Relaxed structures: amorphous Sb34As13Se53

A learned potential made each cell by melting and quenching, and DFT then relaxed it at 0 K.

A cell of the glass, with its volume free (As13Sb33Se52), relaxed in r2SCAN+rVV10:
98
Lattice="14.3274 0 0 0 14.3274 0 0 0 14.3274" pbc="T T T"
As 7.78 6.738 0.432
Se 1.221 7.958 0.601
Sb 5.246 7.589 1.105
Se 1.519 11.914 1.072
Sb 2.776 4.624 1.2
Sb 13.262 3.948 1.512
Sb 6.01 11.352 1.529
Sb 10.065 5.427 1.59
Sb 11.955 12.753 1.688
Se 10.642 0.671 1.839
Se 8.965 11.683 1.884
As 3.327 10.623 2.017
As 0.33 1.759 2.18
Sb 13.542 7.768 2.25
Se 4.788 5.507 2.649
Se 4.213 1.134 2.698
Se 8.869 3.553 2.831
Sb 8.394 13.953 2.882
Se 0.404 5.554 2.984
Se 6.095 9.161 3.034
Sb 2.367 2.793 3.553
Se 9.161 7.229 3.776
Se 13.454 13.25 3.815
Sb 2.669 8.338 3.95
As 12.974 1.281 3.97
As 3.31 12.017 4.066
Se 0.147 8.989 4.289
Sb 7.601 5.246 4.429
Se 5.71 12.48 4.514
Sb 8.751 10.7 5.036
Sb 4.622 0.474 5.215
Se 6.625 2.161 5.206
Se 11.288 10.123 5.297
Se 12.245 5.22 5.38
Se 8.995 13.315 5.405
Se 3.015 10.251 5.686
As 3.489 6.522 5.901
Se 13.971 1.953 6.054
Sb 11.5 2.919 6.345
Sb 10.412 6.795 6.35
Se 5.704 7.329 6.351
Sb 11.864 12.278 6.634
Se 8.823 4.764 6.759
As 5.846 9.765 6.802
Se 14.313 11.435 6.919
Se 0.461 6.237 7.392
Se 8.16 9.88 7.501
As 7.234 2.083 7.561
Se 3.223 2.446 7.75
As 2.401 7.564 7.802
Se 2.983 12.854 8.077
Se 6.239 14.28 8.057
Sb 5.297 3.982 8.197
Sb 0.491 13.264 8.653
Sb 13.409 7.978 8.751
Se 11.342 6.414 9.035
As 4.566 9.756 8.956
Se 10.888 11.464 9.018
Se 11.887 0.58 9.221
Se 7.283 6.554 9.21
Sb 9.532 13.715 9.239
Sb 4.034 0.583 9.339
Sb 11.59 3.251 9.261
Se 3.399 6.24 9.613
Se 14.138 3.489 9.873
Se 5.826 11.331 10.291
Sb 5.335 7.732 10.563
Se 0.206 11.588 10.719
Se 8.779 2.255 10.791
Se 5.482 3.439 10.751
Se 0.094 7.538 11.135
Sb 8.854 5.952 11.189
Sb 3.561 12.019 11.446
Sb 6.945 0.581 11.709
Se 1.644 0.862 11.707
Se 8.923 8.702 11.683
Se 8.833 12.998 11.667
Sb 3.11 4.07 11.818
As 11.487 8.866 11.773
Sb 12.389 12.7 11.779
Sb 12.844 5.547 11.86
Sb 13.707 2.109 12.129
Se 3.23 9.695 12.554
Se 6.923 5.593 12.886
Sb 9.944 1.475 13.157
Se 3.58 6.19 13.151
Se 11.688 10.684 13.308
As 0.288 4.27 13.531
Sb 0.853 10.158 13.547
Se 4.677 13.325 13.502
Se 10.466 3.985 13.638
Se 11.675 7.298 13.572
Se 6.44 9.993 13.594
Se 4.103 2.753 13.97
Se 13.397 13.839 14.014
Se 7.54 1.3 14.133
As 8.581 9.032 14.076
Sb 2.597 0.488 14.177

A cell of the glass, with its volume free (As13Sb35Se54), relaxed in r2SCAN+rVV10:
102
Lattice="14.4908 0 0 0 14.4908 0 0 0 14.4908" pbc="T T T"
Sb 10.896 3.772 0.025
Se 1.729 1.231 0.135
Se 4.638 4.255 0.264
Se 12.721 8.612 0.614
Sb 0.872 8.278 0.722
Sb 7.023 3.247 0.944
Sb 4.174 0.275 1.024
Se 12.849 13.83 1.172
Se 1.134 10.854 1.286
Sb 5.667 7.302 1.38
Sb 3.761 10.927 1.486
Se 6.673 12.978 1.543
Se 9.37 1.128 1.69
Se 13.424 2.871 2.035
Sb 0.371 0.65 2.219
Se 6.777 9.414 2.51
Se 7.682 5.596 2.897
Se 2.789 5.693 2.882
Sb 12.587 11.896 2.905
Se 6.044 2.158 3.08
Sb 10.19 8.458 3.096
Se 3.067 13.376 3.211
As 9.704 4.401 3.285
Se 11.426 6.134 3.263
Se 10.017 12.258 3.297
Sb 7.704 0.14 3.44
Sb 0.18 5.426 3.439
As 2.435 8.082 3.444
Se 0.268 7.901 4.445
As 7.75 8.301 4.421
Se 3.051 2.053 4.535
Se 11.551 9.316 5.116
Se 13.617 13.006 5.073
Se 12.216 2.718 5.198
Sb 1.125 11.283 5.225
Sb 4.701 12.583 5.161
As 3.859 8.975 5.269
As 0.753 1.921 5.355
Sb 5.426 6.672 5.37
Sb 3.273 4.379 5.649
Se 7.754 10.444 5.697
As 11.269 0.626 5.812
Sb 10.186 11.419 5.791
Se 9.009 1.543 5.887
As 0.592 4.346 5.908
Se 6.932 4.131 6.021
Sb 9.752 4.063 5.963
Se 5.883 0.168 6.191
Se 2.731 12.603 6.824
Se 12.649 6.521 7.101
Se 8.981 6.891 7.143
Se 0.273 10.09 7.375
Se 0.987 1.376 7.722
Sb 2.688 9.068 7.702
Se 1.819 6.585 7.903
Se 5.294 6.972 7.918
As 4.172 3.379 8.065
As 11.484 0.72 8.32
Sb 13.302 2.716 8.431
Sb 7.919 8.976 8.415
Sb 4.749 0.746 8.502
Sb 6.514 4.695 8.491
Se 10.322 9.941 8.64
Se 12.955 13.334 8.657
As 14.185 7.312 8.772
Sb 8.48 13.619 8.75
Sb 10.823 6.759 8.962
Se 6.61 11.836 9.022
Se 10.372 4.054 9.267
Se 7.07 1.224 9.602
Sb 2.41 3.925 10.05
Se 13.886 5.533 10.354
Se 3.898 10.556 10.569
Se 8.161 7.528 10.704
Se 13.716 2.076 10.914
Se 9.637 13.313 11.059
Se 1.512 13.661 11.054
Sb 13.346 14.005 11.121
Se 3.794 5.831 11.195
Se 12.41 10.201 11.249
Sb 1.417 10.896 11.288
Sb 9.783 10.676 11.409
Se 3.649 2.118 11.526
Sb 9.086 4.119 11.488
Sb 5.559 12.367 11.46
Sb 6.1 8.399 12.144
Sb 5.328 3.986 12.251
Sb 13.272 7.04 12.437
Se 1.203 8.23 12.605
Se 10.156 2.001 12.704
Se 10.535 5.807 12.903
Se 6.979 10.772 12.977
As 1.433 12.587 13.381
Se 6.298 1.279 13.635
Sb 12.732 10.905 13.75
Se 0.188 5.288 13.888
As 3.849 12.604 13.885
Se 7.4 7.117 13.962
As 13.517 3.195 14.135
Se 10.24 11.257 14.093
Sb 8.292 14.16 14.261
Se 3.953 8.687 14.419

A cell of the glass, with its volume free (As13Sb33Se52), relaxed in r2SCAN+rVV10:
98
Lattice="14.336 0 0 0 14.336 0 0 0 14.336" pbc="T T T"
Sb 6.535 2.227 0.22
Se 2.196 9.967 0.216
Se 1.639 13.923 0.207
Se 5.57 8.043 0.349
Se 9.153 2.13 0.351
Sb 8.157 9.079 0.696
Se 2.155 3.528 1.102
Se 10.749 12.916 1.084
Se 13.079 1.975 1.278
As 11.468 8.357 1.277
Sb 3.688 0.666 1.373
Sb 8.17 12.839 1.402
Se 8.337 5.883 1.587
Sb 14.21 8.127 1.696
Sb 5.762 5.731 1.857
Sb 4.098 9.378 2.183
Se 4.792 12.741 2.192
Sb 11.325 5.912 2.339
Se 6.262 2.807 2.806
Se 2.568 7.325 2.774
Se 7.914 10.573 2.79
Sb 0.371 2.984 2.981
Se 13.865 5.849 3.028
Sb 1.452 12.287 3.041
Sb 8.736 3.743 3.12
As 12.315 11.064 3.054
As 2.04 0.591 3.431
Se 13.421 13.075 3.824
Se 14.122 9.589 3.894
Se 9.041 13.569 4.069
Se 5.709 8.09 4.244
Se 11.789 2.504 4.624
Se 10.504 8.346 4.82
Sb 4.828 12.77 4.844
As 10.594 10.754 4.947
Se 8.001 5.42 5.03
Se 3.685 4.583 5.06
Se 3.663 0.822 5.161
Sb 3.508 7.218 5.214
Se 2.632 11.453 5.238
As 8.591 1.064 5.505
Sb 11.227 0.42 5.991
As 0.777 2.742 6.409
Sb 11.778 4.705 6.401
Se 0.149 6.016 6.36
Sb 12.729 8.397 6.359
Se 12.28 11.032 6.713
Sb 7.234 3.735 6.786
Se 7.014 0.275 7.171
As 2.562 4.288 7.182
Sb 7.785 12.107 7.481
Sb 6.001 8.624 7.606
Se 5.372 11.208 7.57
Sb 2.007 0.813 7.858
Se 8.579 8.945 7.897
As 13.389 3.396 8.099
Se 9.515 4.055 8.078
Se 5.878 5.519 8.134
Se 3.98 2.491 8.162
Se 12.253 1.275 8.345
Se 0.633 9.14 8.251
Se 11.752 6.844 8.484
Sb 14.321 6.629 8.928
Sb 11.239 12.042 9.22
As 13.9 12.508 9.493
Se 4.622 13.998 9.625
Sb 9.47 2.025 9.779
Se 0.922 1.745 10.149
Se 8.052 12.232 10.07
Se 5.624 8.399 10.2
Se 11.199 9.769 10.405
As 0.229 10.292 10.417
Sb 8.412 9.104 10.531
Se 2.508 11.068 10.563
Sb 2.631 3.624 10.701
Sb 6.501 5.616 10.695
Se 7.25 2.918 10.859
Se 8.932 6.511 10.865
Sb 6.503 14.017 11.345
Se 11.211 3.068 11.401
Se 2.634 7.322 11.561
Sb 2.914 13.974 11.692
Se 10.793 13.4 11.774
Sb 13.438 13.653 11.914
Se 0.433 4.541 12.032
Se 13.54 7.878 12.272
Se 3.725 2.091 12.51
Sb 3.67 9.62 12.453
Sb 9.579 4.203 13.101
Se 4.872 12.839 13.065
As 1.052 6.577 13.2
As 11.444 7.337 13.333
Sb 11.034 11.266 13.355
Se 13.689 11.576 13.427
Se 7.887 11.106 13.457
Sb 0.697 2.089 13.813
Se 5.691 4.587 13.822
As 11.926 5.058 14.176

A cell of the glass, with its volume free (As13Sb35Se54), relaxed in r2SCAN+rVV10:
102
Lattice="14.5931 0 0 0 14.5931 0 0 0 14.5931" pbc="T T T"
Sb 1.416 8.674 0.107
Sb 2.976 2.266 0.314
As 6.929 4.527 0.465
Se 7.557 12.688 0.494
Sb 12.309 7.475 0.608
Sb 5.166 13.767 0.7
Se 7.663 2.268 0.882
Se 11.806 4.918 1.092
As 7.36 8.931 1.089
Sb 13.881 2.877 1.37
Sb 11.191 14.467 1.394
Se 5.179 7.97 1.495
As 4.486 11.336 1.639
Se 13.259 12.981 1.745
Se 1.378 0.878 2.007
Se 0.136 9.622 2.077
As 6.874 11.1 2.265
Se 4.249 3.47 2.353
Sb 5.979 1.606 2.933
Se 11.326 1.958 3.018
Se 10.089 11.011 3.056
Se 1.884 5.994 3.215
Se 10.241 7.16 3.257
Sb 12.687 11.413 3.736
Sb 9.042 4.791 3.785
Sb 2.608 10.04 3.76
Sb 8.173 8.437 4.139
Se 1.249 12.246 4.15
Sb 1.838 2.073 4.347
Se 8.178 14.122 4.273
Se 13.635 4.106 4.365
Se 6.92 6.163 4.398
As 0.305 7.22 4.512
Se 6.882 2.938 5.049
Se 3.85 0.6 5.14
Sb 3.59 5.296 5.055
Se 4.569 11.227 5.285
Sb 9.518 12.13 5.337
Sb 12.466 2.007 5.427
Se 11.862 13.253 5.402
Se 0.085 0.601 5.568
Se 4.019 7.736 5.791
As 1.768 8.622 5.946
Sb 2.828 12.9 6.114
Se 10.126 4.62 6.169
As 14.284 5.511 6.205
Sb 11.223 6.976 6.26
Sb 7.285 0.699 6.426
Se 9.274 8.713 6.533
Se 1.805 4.658 6.886
Se 13.4 10.005 7.122
Se 9.68 1.019 7.346
Se 7.206 12.201 7.878
As 14.56 11.895 8.007
Se 7.717 6.17 8.512
Sb 6.897 9.7 8.669
Se 2.056 10.799 8.661
Se 12.409 2.387 8.768
Sb 11.268 10.099 8.83
Se 11.636 6.782 8.879
Sb 1.261 8.293 8.946
Se 10.724 12.638 8.922
Se 4.208 5.057 8.99
Sb 9.869 2.866 9.189
Se 6.619 2.386 9.304
Sb 2.383 2.5 9.333
Se 0.666 0.468 9.398
Sb 4.029 7.665 9.387
Sb 5.439 13.055 9.588
Sb 6.414 4.841 10.322
Sb 9.466 6.837 10.321
Se 0.815 4.262 10.435
Se 5.132 10.609 10.421
Se 8.829 9.44 10.468
As 14.143 11.971 10.481
As 13.149 9.762 10.725
Sb 12.055 13.609 10.883
Sb 13.489 2.671 11.131
As 2.111 13.998 11.067
Se 3.576 1.355 11.408
Se 2.354 7.693 11.352
Se 7.208 13.545 11.411
Se 9.695 1.519 11.505
Sb 7.063 1.51 11.742
Se 11.935 4.689 11.871
Se 6.412 7.732 12.358
Se 10.826 12.401 12.854
Se 1.068 10.627 12.966
Se 0.666 14.442 12.966
As 3.998 12.791 13.123
Sb 12.331 10.285 13.223
Sb 7.006 10.21 13.297
Se 8.577 5.268 13.445
Se 10.551 8.296 13.405
Se 5.001 4.341 13.512
Se 14.248 7.154 13.513
Sb 10.512 3.5 13.715
Sb 4.366 6.984 13.718
As 4.429 10.487 13.896
Se 12.676 1.193 14.27
Se 1.141 3.983 14.359
Sb 1.647 12.613 14.527

A cell of the glass, with its volume free (As13Sb33Se52), relaxed in r2SCAN+rVV10:
98
Lattice="14.3274 0 0 0 14.3274 0 0 0 14.3274" pbc="T T T"
Se 8.614 12.914 0.184
Sb 5.011 2.65 0.361
Sb 1.274 1.802 0.704
Se 4.375 12.131 0.674
Sb 1.817 12.357 1.039
Se 4.687 5.307 1.112
Se 11.478 10.547 1.071
Sb 7.176 6.033 1.245
Se 1.055 9.836 1.332
As 0.822 4.291 1.55
Se 11.148 3.934 1.806
As 10.82 6.375 1.781
Se 6.93 9.91 1.808
Sb 11.839 12.981 1.916
Se 3.396 1.411 2.173
Sb 3.698 7.972 2.361
Se 12.934 7.116 2.778
Sb 9.057 1.247 2.925
Se 6.509 0.738 3.082
As 6.476 7.92 3.058
Sb 5.434 11.653 3.094
Se 7.679 4.449 3.241
Se 12.76 1.374 3.448
Sb 13.339 3.967 3.519
Se 13.713 12.351 3.621
Sb 3.328 4.02 3.737
Se 9.838 13.077 3.658
Se 3.46 10.142 3.899
As 0.484 0.238 4.034
Se 2.44 6.655 4.116
Sb 9.758 5.727 4.185
Sb 12.326 9.157 4.375
As 8.506 8.053 4.572
Se 1.275 3.063 5.045
Se 9.437 2.205 5.281
Se 0.322 9.28 5.503
Se 3.939 13.911 5.609
Sb 6.103 1.066 5.657
Se 4.987 3.418 5.834
Sb 11.078 0.243 6.007
Se 5.125 6.931 6.069
Se 6.499 10.592 6.054
Se 14.207 5.936 6.32
Se 11.014 8.129 6.382
Se 0.378 14.208 6.431
Sb 4.296 9.36 6.628
Sb 9.86 10.79 6.619
Sb 2.55 1.305 7.003
Sb 7.543 7.371 6.987
Se 12.279 11.757 7.036
Se 8.33 4.88 7.056
Se 9.008 13.447 7.326
Sb 13.815 8.113 7.71
Sb 13.402 3.929 7.763
Sb 2.576 5.455 7.915
Se 11.641 1.389 8.485
Se 1.828 7.738 8.904
Sb 6.82 11.377 8.871
Se 5.543 9.062 9.131
Se 9.178 10.236 9.069
As 3.515 12.199 9.185
Se 1.191 3.65 9.289
Se 12.091 5.545 9.301
Se 7.351 2.097 9.387
As 12.245 11.884 9.437
As 14.297 13.309 9.369
Se 4.731 5.376 9.522
Se 1.232 11.255 9.465
Se 3.071 0.166 9.551
Sb 8.044 4.628 9.619
Sb 10.339 13.817 9.643
Sb 10.666 3.798 10.663
Sb 5.148 2.375 10.777
Sb 3.866 9.001 11.181
Sb 9.868 7.72 11.385
Se 12.2 8.996 11.369
Se 6.861 11.469 11.593
Sb 4.271 11.808 11.826
Sb 0.204 0.004 11.908
As 4.418 5.704 11.952
Sb 8.081 14.207 12.281
Se 6.279 4.184 12.413
As 0.309 6.067 12.356
Se 11.978 13.923 12.39
Se 5.719 7.687 12.46
Se 10.47 5.554 12.636
Se 5.578 0.502 12.692
Se 13.206 2.92 12.844
Se 1.104 12.081 12.84
Se 9.07 2.282 13.216
Se 2.843 2.853 13.185
As 13.193 7.926 13.277
Sb 10.133 11.104 13.254
As 1.066 9.121 13.376
Se 8.937 8.793 13.565
Se 1.969 6.935 13.906
Sb 11.365 1.557 14.158
As 13.407 4.905 14.176

A cell of the glass, with its volume free (As13Sb35Se54), relaxed in r2SCAN+rVV10:
102
Lattice="14.5125 0 0 0 14.5125 0 0 0 14.5125" pbc="T T T"
As 12.016 13.2 0.062
Se 4.627 10.755 0.189
Sb 2.511 1.281 0.251
As 13.126 10.956 0.417
As 10.356 1.369 0.522
Se 7.579 13.383 0.604
Sb 6.354 1.214 0.672
Se 4.732 4.048 0.86
Sb 6.787 5.692 0.948
Se 1.479 9.017 1.096
Se 0.535 14.326 1.062
Se 10.207 7.255 1.196
As 12.492 2.371 1.402
Sb 6.719 9.588 1.729
Se 11.496 4.483 1.938
Se 4.185 0.311 1.954
Se 5.146 7.497 1.973
Se 1.014 3.919 2.223
Sb 2.652 11.036 2.208
As 14.203 11.61 2.564
Se 10.174 11.86 2.601
Se 9.617 1.399 2.804
Sb 13.662 5.512 3.078
Sb 8.293 13.611 3.082
Se 7.717 4.69 3.216
Se 5.828 11.327 3.481
Sb 12.933 13.833 3.617
Se 8.406 8.49 3.74
Se 13.282 9.687 3.693
Sb 5.936 2.243 4.224
Se 0.944 14.366 4.266
Se 2.7 9.521 4.409
Sb 6.711 6.697 4.587
Se 3.98 3.91 4.7
Sb 10.566 10.853 5.026
Se 13.419 3.876 5.113
Sb 10.892 4.456 5.47
Se 11.545 6.979 5.513
Sb 0.523 10.441 5.558
Se 5.205 14.504 5.553
Sb 6.697 10.275 5.748
Se 12.282 12.662 5.842
Sb 1.775 6.618 5.92
As 1.265 1.571 5.953
Se 7.586 2.676 6.234
Se 8.519 12.083 6.231
Se 8.041 6.002 6.809
Sb 9.548 8.083 6.881
Sb 2.593 13.946 6.943
Sb 4.305 7.489 7.014
Se 4.621 11.349 7.028
Se 0.209 8.342 7.097
Sb 4.424 4.583 7.186
Sb 6.649 0.711 7.629
Se 0.145 0.391 7.759
Se 1.853 4.74 7.791
Se 11.092 4.02 8.037
Se 11.792 9.912 8.153
Sb 12.675 6.046 8.487
Se 0.679 11.726 8.844
Se 4.732 2.03 8.946
Sb 11.823 13.825 8.871
Se 7.061 9.381 9.14
Sb 2.331 9.711 9.149
As 10.811 7.919 9.277
Sb 5.87 11.756 9.305
As 3.867 14.319 9.33
Sb 13.927 2.683 9.486
Se 4.356 7.178 9.645
Se 9.392 13.088 9.612
Sb 7.372 4.368 9.86
Sb 12.939 11.299 10.061
Se 8.496 2.067 10.239
Se 12.448 0.909 10.848
Se 13.268 4.998 10.848
Se 0.755 8.443 10.812
Se 3.862 11.11 10.849
Se 9.413 5.664 10.897
Sb 2.231 6.264 10.9
As 2.011 0.093 10.965
Se 1.594 2.461 11.005
Sb 8.756 10.002 10.984
Sb 10.341 3.334 11.686
As 9.091 13.66 11.93
Se 7.37 11.977 12.152
Se 6.549 4.887 12.257
As 5.511 1.074 12.626
Se 11.695 8.615 12.626
Se 11.005 12.281 12.599
Sb 4.421 3.567 12.784
Se 7.808 8.424 12.846
As 3.516 14.162 12.922
Se 3.426 6.86 13.187
Se 0.27 11.574 13.279
Sb 2.791 9.382 13.362
As 14.122 13.926 13.382
Se 13.329 2.8 13.698
Sb 11.568 6.201 13.735
Se 8.97 3.133 14.044
Sb 0.827 4.441 14.206
Sb 9.802 9.37 14.262
Se 14.035 6.682 14.44
